Relaxed structures: Fm-3m Al(100) on P4/nmm SrHCl(001)

17 cells of Al(100) on 8 of SrHCl(001), with [053] along [110]; the film is strained by −0.4% and −0.4% in the plane and +0.5% along its normal. The learned potential PET-MAD placed the film on the substrate, for up to three pairs of terminations. DFT then relaxed up to 6 Å on each side of the interface, with the rest of the substrate held and the rest of the film rigid, and the same atoms of each slab alone.

The interface (Al102Cl48H48Sr48), relaxed in r2SCAN+rVV10:
246
Lattice="8.1691 8.1691 0 -8.1691 8.1691 0 0 0 46.08" pbc="T T F"
Cl -2.04 4.09 6.98
Cl 2.045 4.09 6.98
Cl -6.124 8.174 6.98
Cl -2.04 8.174 6.98
Cl 2.045 8.174 6.98
Cl 6.129 8.174 6.98
Cl -2.04 12.259 6.98
Cl 2.045 12.259 6.98
Sr 0.003 2.046 8.094
Sr -4.081 6.13 8.094
Sr 0.003 6.13 8.094
Sr 4.088 6.13 8.094
Sr -4.081 10.215 8.094
Sr 0.003 10.215 8.094
Sr 4.088 10.215 8.094
Sr 0.003 14.299 8.094
H 0.001 0.001 9.498
H -2.044 2.044 9.497
H 2.04 2.044 9.497
H -4.084 4.086 9.498
H 0.001 4.086 9.498
H 4.085 4.086 9.498
H -6.129 6.129 9.497
H -2.044 6.129 9.497
H 2.04 6.129 9.497
H 6.125 6.129 9.497
H -4.084 8.17 9.498
H 0.001 8.17 9.498
H 4.085 8.17 9.498
H -2.044 10.213 9.497
H 2.04 10.213 9.497
H 0.001 12.255 9.498
Sr -2.043 4.087 10.893
Sr 2.041 4.087 10.893
Sr -6.128 8.171 10.893
Sr -2.043 8.171 10.893
Sr 2.041 8.171 10.893
Sr 6.126 8.171 10.893
Sr -2.043 12.256 10.893
Sr 2.041 12.256 10.893
Cl 0 2.042 11.945
Cl -4.085 6.127 11.945
Cl 0 6.127 11.945
Cl 4.085 6.127 11.945
Cl -4.085 10.211 11.945
Cl 0 10.211 11.945
Cl 4.085 10.211 11.945
Cl 0 14.296 11.945
Cl -2.042 4.085 14.001
Cl 2.042 4.085 14.001
Cl -6.127 8.169 14.001
Cl -2.042 8.169 14.001
Cl 2.042 8.169 14.001
Cl 6.127 8.169 14.001
Cl -2.042 12.254 14.001
Cl 2.042 12.254 14.001
Sr 0 2.042 15.036
Sr -4.085 6.127 15.036
Sr 0 6.127 15.036
Sr 4.085 6.127 15.036
Sr -4.085 10.211 15.036
Sr 0 10.211 15.036
Sr 4.085 10.211 15.036
Sr 0 14.296 15.036
H 0 0 16.444
H -2.042 2.042 16.444
H 2.042 2.042 16.444
H -4.085 4.085 16.444
H 0 4.085 16.444
H 4.085 4.085 16.444
H -6.127 6.127 16.444
H -2.042 6.127 16.444
H 2.042 6.127 16.444
H 6.127 6.127 16.444
H -4.085 8.169 16.444
H 0 8.169 16.444
H 4.085 8.169 16.444
H -2.042 10.211 16.444
H 2.042 10.211 16.444
H 0 12.254 16.444
Sr -2.042 4.085 17.852
Sr 2.042 4.085 17.852
Sr -6.127 8.169 17.852
Sr -2.042 8.169 17.852
Sr 2.042 8.169 17.852
Sr 6.127 8.169 17.852
Sr -2.042 12.254 17.852
Sr 2.042 12.254 17.852
Cl 0 2.042 18.887
Cl -4.085 6.127 18.887
Cl 0 6.127 18.887
Cl 4.085 6.127 18.887
Cl -4.085 10.211 18.887
Cl 0 10.211 18.887
Cl 4.085 10.211 18.887
Cl 0 14.296 18.887
Cl -2.042 4.085 20.943
Cl 2.042 4.085 20.943
Cl -6.127 8.169 20.943
Cl -2.042 8.169 20.943
Cl 2.042 8.169 20.943
Cl 6.127 8.169 20.943
Cl -2.042 12.254 20.943
Cl 2.042 12.254 20.943
Sr 0 2.042 21.97
Sr -4.085 6.127 21.969
Sr 0 6.127 21.969
Sr 4.084 6.126 21.968
Sr -4.084 10.211 21.966
Sr 0 10.212 21.967
Sr 4.084 10.211 21.969
Sr -0.001 14.296 21.968
H -4.085 4.085 23.346
H 0.001 4.084 23.346
H -2.041 6.128 23.347
H 2.044 6.126 23.348
H -4.084 8.172 23.35
H 2.039 10.212 23.348
H 6.126 10.211 23.347
H 0 16.336 23.347
H -6.129 6.128 23.35
H 6.124 6.126 23.351
H 0 8.173 23.351
H 4.084 8.167 23.35
H -6.122 10.211 23.351
H -2.041 10.212 23.353
H -4.086 12.251 23.353
H -0.001 12.255 23.351
Sr -2.042 4.085 24.739
Sr 2.039 4.084 24.743
Sr -6.128 8.169 24.742
Sr -2.042 8.167 24.744
Sr 2.042 8.169 24.742
Sr 6.126 8.171 24.742
Sr -2.043 12.255 24.743
Sr 2.044 12.255 24.741
Cl -0.002 2.039 25.749
Cl -4.081 6.128 25.749
Cl 4.083 10.214 25.742
Cl 0.003 6.125 25.752
Cl 4.077 6.122 25.766
Cl -4.08 10.206 25.775
Cl 0.004 10.22 25.77
Cl -0.006 14.3 25.763
Al 3.557 5.559 29.036
Al -3.652 9.879 29.025
Al 0.198 10.839 29.034
Al -0.763 14.691 29.041
Al 0.68 0.75 29.063
Al -1.727 2.197 29.069
Al 2.114 3.166 29.072
Al -0.291 4.594 29.06
Al -2.688 6.032 29.062
Al 1.161 7.003 29.062
Al -5.098 7.482 29.068
Al 5.012 7.963 29.072
Al -1.258 8.434 29.073
Al 2.597 9.394 29.069
Al 4.043 11.804 29.068
Al -2.203 12.283 29.071
Al 1.642 13.233 29.072
Al 0.196 2.673 31.139
Al -2.207 4.115 31.146
Al 1.64 5.077 31.139
Al -4.609 5.557 31.139
Al 5.481 6.036 31.133
Al -0.765 6.517 31.138
Al 3.079 7.476 31.139
Al -3.169 7.963 31.138
Al 6.924 8.437 31.142
Al 0.675 8.923 31.137
Al -5.568 9.402 31.137
Al 4.52 9.882 31.14
Al -1.728 10.362 31.131
Al 2.114 11.322 31.141
Al -4.128 11.803 31.131
Al -0.286 12.763 31.133
Al 1.154 15.167 31.138
Al 0.678 0.753 33.21
Al -1.726 2.192 33.21
Al 2.118 3.154 33.209
Al -0.283 4.597 33.21
Al 3.562 5.556 33.209
Al -2.689 6.039 33.21
Al 1.154 6.999 33.21
Al -5.091 7.477 33.21
Al 5.001 7.959 33.21
Al -1.246 8.44 33.209
Al 2.599 9.399 33.21
Al -3.649 9.884 33.208
Al 0.193 10.841 33.208
Al 4.038 11.802 33.21
Al -2.207 12.284 33.209
Al 1.637 13.246 33.21
Al -0.765 14.684 33.209
Al 0.195 2.673 35.214
Al -2.208 4.115 35.214
Al 1.637 5.076 35.214
Al -4.61 5.557 35.214
Al 5.481 6.037 35.214
Al -0.766 6.518 35.214
Al 3.078 7.479 35.214
Al -3.169 7.959 35.214
Al 6.923 8.44 35.214
Al 0.676 8.92 35.214
Al -5.571 9.401 35.214
Al 4.52 9.881 35.214
Al -1.727 10.362 35.214
Al 2.117 11.323 35.214
Al -4.13 11.803 35.214
Al -0.285 12.765 35.214
Al 1.156 15.167 35.214
Al 0.675 0.751 37.234
Al -1.727 2.193 37.234
Al 2.117 3.154 37.234
Al -0.286 4.596 37.234
Al 3.559 5.557 37.234
Al -2.688 6.037 37.234
Al 1.156 6.998 37.234
Al -5.091 7.479 37.234
Al 5 7.959 37.234
Al -1.247 8.44 37.234
Al 2.598 9.401 37.234
Al -3.65 9.882 37.234
Al 0.195 10.843 37.234
Al 4.039 11.804 37.234
Al -2.208 12.284 37.234
Al 1.636 13.245 37.234
Al -0.766 14.687 37.234
Al 0.196 2.672 39.269
Al -2.206 4.113 39.269
Al 1.638 5.074 39.269
Al -4.609 5.555 39.269
Al 5.482 6.036 39.269
Al -0.765 6.516 39.269
Al 3.08 7.477 39.269
Al -3.167 7.958 39.269
Al 6.924 8.438 39.269
Al 0.677 8.919 39.269
Al -5.57 9.399 39.269
Al 4.521 9.88 39.269
Al -1.726 10.36 39.269
Al 2.119 11.321 39.269
Al -4.128 11.802 39.269
Al -0.284 12.763 39.269
Al 1.157 15.166 39.269

The strained slab of Fm-3m Al(100) alone (Al102), relaxed in r2SCAN+rVV10:
102
Lattice="8.1691 8.1691 0 -8.1691 8.1691 0 0 0 24" pbc="T T F"
Al 0.672 0.752 6.862
Al -1.731 2.194 6.862
Al 2.113 3.155 6.862
Al -0.289 4.597 6.862
Al 3.555 5.558 6.862
Al -2.692 6.038 6.862
Al 1.152 6.999 6.862
Al -5.095 7.48 6.862
Al 4.996 7.96 6.862
Al -1.25 8.441 6.862
Al 2.594 9.402 6.862
Al -3.653 9.883 6.862
Al 0.191 10.844 6.862
Al 4.035 11.805 6.862
Al -2.211 12.285 6.862
Al 1.633 13.246 6.862
Al -0.77 14.688 6.862
Al 0.191 2.675 8.943
Al -2.212 4.116 8.943
Al 1.633 5.077 8.943
Al -4.614 5.558 8.943
Al 5.477 6.038 8.943
Al -0.77 6.519 8.943
Al 3.074 7.48 8.943
Al -3.173 7.96 8.943
Al 6.918 8.441 8.943
Al 0.672 8.921 8.943
Al -5.575 9.402 8.943
Al 4.516 9.883 8.943
Al -1.731 10.363 8.943
Al 2.113 11.324 8.943
Al -4.134 11.805 8.943
Al -0.29 12.766 8.943
Al 1.152 15.168 8.943
Al 0.671 0.752 11.013
Al -1.731 2.194 11.013
Al 2.113 3.155 11.013
Al -0.29 4.596 11.013
Al 3.554 5.558 11.013
Al -2.692 6.038 11.013
Al 1.152 6.999 11.013
Al -5.095 7.48 11.013
Al 4.996 7.96 11.013
Al -1.251 8.441 11.013
Al 2.593 9.402 11.013
Al -3.654 9.882 11.013
Al 0.191 10.844 11.013
Al 4.035 11.805 11.013
Al -2.212 12.285 11.013
Al 1.632 13.246 11.013
Al -0.77 14.688 11.013
Al 0.19 2.674 13.012
Al -2.212 4.116 13.012
Al 1.632 5.077 13.012
Al -4.615 5.558 13.012
Al 5.476 6.038 13.012
Al -0.771 6.519 13.012
Al 3.074 7.48 13.012
Al -3.173 7.96 13.012
Al 6.918 8.441 13.012
Al 0.671 8.921 13.012
Al -5.576 9.402 13.012
Al 4.515 9.882 13.012
Al -1.732 10.363 13.012
Al 2.113 11.324 13.012
Al -4.134 11.805 13.012
Al -0.29 12.766 13.012
Al 1.151 15.168 13.012
Al 0.671 0.752 15.032
Al -1.732 2.194 15.032
Al 2.112 3.155 15.032
Al -0.29 4.597 15.032
Al 3.554 5.558 15.032
Al -2.693 6.038 15.032
Al 1.151 6.999 15.032
Al -5.096 7.48 15.032
Al 4.995 7.96 15.032
Al -1.252 8.441 15.032
Al 2.593 9.402 15.032
Al -3.654 9.883 15.032
Al 0.19 10.844 15.032
Al 4.034 11.805 15.032
Al -2.213 12.285 15.032
Al 1.632 13.246 15.032
Al -0.771 14.688 15.032
Al 0.192 2.673 17.067
Al -2.211 4.114 17.067
Al 1.633 5.075 17.067
Al -4.614 5.556 17.067
Al 5.478 6.037 17.067
Al -0.769 6.517 17.067
Al 3.075 7.478 17.067
Al -3.172 7.959 17.067
Al 6.919 8.439 17.067
Al 0.672 8.92 17.067
Al -5.575 9.4 17.067
Al 4.517 9.881 17.067
Al -1.73 10.361 17.067
Al 2.114 11.322 17.067
Al -4.133 11.803 17.067
Al -0.289 12.764 17.067
Al 1.153 15.167 17.067
